Relaxed structures from a DFT study of Te on Si's site next to interstitial O in Si (Fd-3m)

They can include metastable forms, forms that only their symmetry keeps from distorting, and reference structures, such as a clean host or a free molecule. Many lattices were held, and may come from another functional. Learned potentials proposed many of the starting structures, and made any amorphous part.

A supercell with the defect (1 O, 215 Si and 1 Te atoms), relaxed in r2SCAN:
217
Lattice="16.3327 0 0 0 0 16.3327 0 -16.3327 0" pbc="T T T"
Si 0.745 -4.798 0.632
Si 6.124 -15.651 0.681
Si 11.486 -15.574 0.674
Si 3.397 -12.934 0.685
Si 8.807 -12.902 0.687
Si 14.271 -12.885 0.7
Si 0.681 -10.202 0.684
Si 6.116 -10.207 0.681
Si 11.558 -10.191 0.685
Si 3.417 -7.504 0.681
Si 8.838 -7.487 0.678
Si 14.297 -7.485 0.675
Si 6.126 -4.764 0.679
Si 11.549 -4.783 0.672
Si 3.407 -2.05 0.66
Si 8.839 -2.035 0.68
Si 0.673 -15.548 0.805
Te 14.069 -2.061 0.906
Si 4.763 -14.291 2.042
Si 2.041 -11.563 2.044
Si 7.465 -11.549 2.048
Si 4.771 -8.85 2.044
Si 10.205 -8.832 2.045
Si 15.653 -8.844 2.042
Si 2.056 -6.141 2.038
Si 7.488 -6.116 2.041
Si 12.942 -6.109 2.029
Si 4.763 -3.401 2.041
Si 10.22 -3.383 2.032
Si 2.044 -0.687 2.036
Si 7.48 -0.675 2.044
Si 10.154 -14.25 2.061
Si 15.622 -14.201 2.11
Si 12.91 -11.54 2.062
Si 15.885 -3.559 2.2
Si 12.651 -0.378 2.319
Si 3.403 -15.656 3.401
Si 8.822 -15.644 3.416
Si 0.682 -12.886 3.447
Si 6.117 -12.925 3.406
Si 11.558 -12.922 3.413
Si 3.406 -10.206 3.404
Si 8.844 -10.199 3.404
Si 14.286 -10.191 3.414
Si 0.683 -7.488 3.401
Si 6.129 -7.482 3.401
Si 11.574 -7.469 3.397
Si 3.399 -4.762 3.4
Si 8.858 -4.753 3.395
Si 14.3 -4.784 3.423
Si 6.123 -2.042 3.402
Si 14.296 -15.575 3.485
Si 0.73 -2.019 3.454
Si 11.491 -2.028 3.48
Si 2.039 -14.293 4.764
Si 7.47 -14.283 4.773
Si 12.91 -14.251 4.817
Si 4.76 -11.568 4.767
Si 10.202 -11.557 4.769
Si 15.641 -11.544 4.79
Si 2.043 -8.848 4.761
Si 7.486 -8.842 4.764
Si 12.927 -8.832 4.766
Si 4.768 -6.122 4.757
Si 10.214 -6.113 4.757
Si 15.665 -6.135 4.776
Si 2.065 -3.403 4.79
Si 7.49 -3.398 4.758
Si 12.939 -3.383 4.751
Si 4.764 -0.681 4.766
Si 10.157 -0.658 4.814
Si 15.656 -0.668 4.781
Si 6.117 -15.652 6.13
Si 0.685 -15.645 6.14
Si 11.555 -15.644 6.149
Si 3.402 -12.935 6.127
Si 8.843 -12.927 6.129
Si 0.684 -10.204 6.13
Si 6.126 -10.207 6.124
Si 11.567 -10.199 6.127
Si 3.408 -7.488 6.116
Si 8.851 -7.481 6.12
Si 14.293 -7.487 6.134
Si 0.684 -4.763 6.129
Si 6.135 -4.767 6.114
Si 11.577 -4.753 6.114
Si 3.42 -2.044 6.145
Si 14.292 -2.036 6.133
Si 14.284 -12.902 6.164
Si 8.82 -2.039 6.152
Si 4.758 -14.292 7.491
Si 10.199 -14.283 7.501
Si 15.652 -14.286 7.494
Si 2.04 -11.575 7.485
Si 7.484 -11.567 7.488
Si 12.923 -11.549 7.506
Si 15.652 -8.861 7.482
Si 4.766 -8.848 7.482
Si 10.208 -8.842 7.486
Si 2.048 -6.132 7.476
Si 7.491 -6.123 7.481
Si 12.931 -6.116 7.483
Si 4.787 -3.405 7.48
Si 10.214 -3.398 7.481
Si 15.655 -3.402 7.486
Si 2.046 -0.68 7.49
Si 7.474 -0.674 7.498
Si 12.928 -0.676 7.492
Si 14.29 -15.651 8.848
Si 6.124 -12.934 8.848
Si 3.408 -10.219 8.84
Si 8.848 -10.207 8.846
Si 0.691 -7.514 8.82
Si 6.132 -7.49 8.84
Si 11.571 -7.482 8.842
Si 3.423 -4.777 8.824
Si 8.858 -4.766 8.837
Si 14.292 -4.764 8.845
Si 0.686 -2.046 8.842
Si 6.131 -2.047 8.84
Si 11.569 -2.042 8.848
Si 3.399 -15.656 8.854
Si 8.841 -15.652 8.854
Si 0.68 -12.933 8.853
Si 11.565 -12.925 8.854
Si 14.291 -10.207 8.855
Si 2.033 -14.297 10.22
Si 7.48 -14.292 10.213
Si 12.929 -14.291 10.208
Si 4.763 -11.576 10.208
Si 10.205 -11.567 10.211
Si 15.651 -11.572 10.212
Si 2.046 -8.864 10.197
Si 7.489 -8.848 10.206
Si 12.927 -8.849 10.2
Si 15.651 -6.174 10.159
Si 4.773 -6.133 10.198
Si 10.215 -6.122 10.204
Si 2.062 -3.42 10.174
Si 7.492 -3.405 10.185
Si 12.93 -3.401 10.208
Si 4.782 -0.685 10.189
Si 10.205 -0.681 10.207
Si 15.656 -0.683 10.2
Si 0.721 -4.854 11.478
Si 6.148 -4.777 11.548
Si 3.444 -2.07 11.527
Si 0.675 -15.672 11.581
Si 6.117 -15.655 11.573
Si 11.571 -15.655 11.568
Si 3.398 -12.935 11.574
Si 8.844 -12.934 11.57
Si 14.287 -12.934 11.574
Si 0.68 -10.212 11.569
Si 6.131 -10.219 11.564
Si 11.568 -10.206 11.566
Si 3.42 -7.515 11.551
Si 8.855 -7.487 11.563
Si 14.29 -7.504 11.555
Si 11.572 -4.762 11.572
Si 14.312 -2.05 11.564
Si 8.827 -2.044 11.551
Si 15.699 -3.506 12.796
Si 4.752 -14.297 12.938
Si 10.207 -14.293 12.932
Si 15.651 -14.291 12.945
Si 2.04 -11.571 12.931
Si 7.486 -11.575 12.931
Si 12.927 -11.563 12.931
Si 4.775 -8.864 12.925
Si 15.654 -8.851 12.925
Si 10.211 -8.847 12.928
Si 2.064 -6.161 12.907
Si 7.496 -6.131 12.923
Si 12.933 -6.141 12.916
Si 4.797 -3.419 12.91
Si 10.182 -3.403 12.907
Si 2.099 -0.705 12.873
Si 7.482 -0.68 12.925
Si 12.936 -0.687 12.927
Si 0.898 -2.31 14.073
Si 3.494 -4.854 14.25
Si 14.339 -4.797 14.227
Si 11.518 -2.018 14.242
Si 3.39 -15.672 14.297
Si 8.832 -15.645 14.286
Si 14.166 -15.548 14.298
Si 0.671 -12.923 14.3
Si 6.118 -12.933 14.291
Si 11.524 -12.886 14.289
Si 3.403 -10.212 14.291
Si 8.841 -10.204 14.287
Si 14.287 -10.202 14.29
Si 0.692 -7.5 14.279
Si 6.152 -7.514 14.281
Si 11.57 -7.488 14.288
Si 8.843 -4.763 14.287
Si 6.129 -2.046 14.286
O 16.199 -1.579 15.105
Si 12.773 -3.556 15.422
Si 10.195 -6.134 15.64
Si 15.667 -6.136 15.637
Si 2.176 -3.506 15.605
Si 7.486 -3.402 15.649
Si 4.771 -0.682 15.648
Si 10.19 -0.667 15.648
Si 2.026 -14.291 15.653
Si 7.477 -14.286 15.652
Si 12.861 -14.2 15.682
Si 4.759 -11.572 15.653
Si 15.647 -11.555 15.657
Si 10.181 -11.543 15.663
Si 2.047 -8.851 15.65
Si 7.49 -8.86 15.652
Si 12.929 -8.843 15.651
Si 4.812 -6.174 15.652
Si 15.461 -0.361 15.843
